Relaxed surfaces of TlYCu2P2 (P-3m1)

Miller indices refer to the conventional cell with roughly a = 4.0 Å, c = 8.6 Å. A slab's termination, or an adsorbate's site, needn't be the most stable one. Unless it was free, the lattice is the bulk crystal's, which may come from another functional.

A (0001) slab (4 Cu, 4 P, 2 Tl and 2 Y atoms), relaxed in r2SCAN with the first 4 atoms held:
12
Lattice="3.9349 0 0 -1.9675 3.4077 0 0 0 30.5202" pbc="T T F"
Y 0 0 12.046
P 0 2.272 13.83
Cu 1.967 1.136 14.079
Tl 0 0 16.441
Tl 0 0 7.916
Cu 0 2.272 9.95
P 1.967 1.136 10.231
Cu 0 2.272 18.793
P 1.967 1.136 18.999
Y 0 0 20.862
P 0 2.272 22.585
Cu 1.967 1.136 22.863
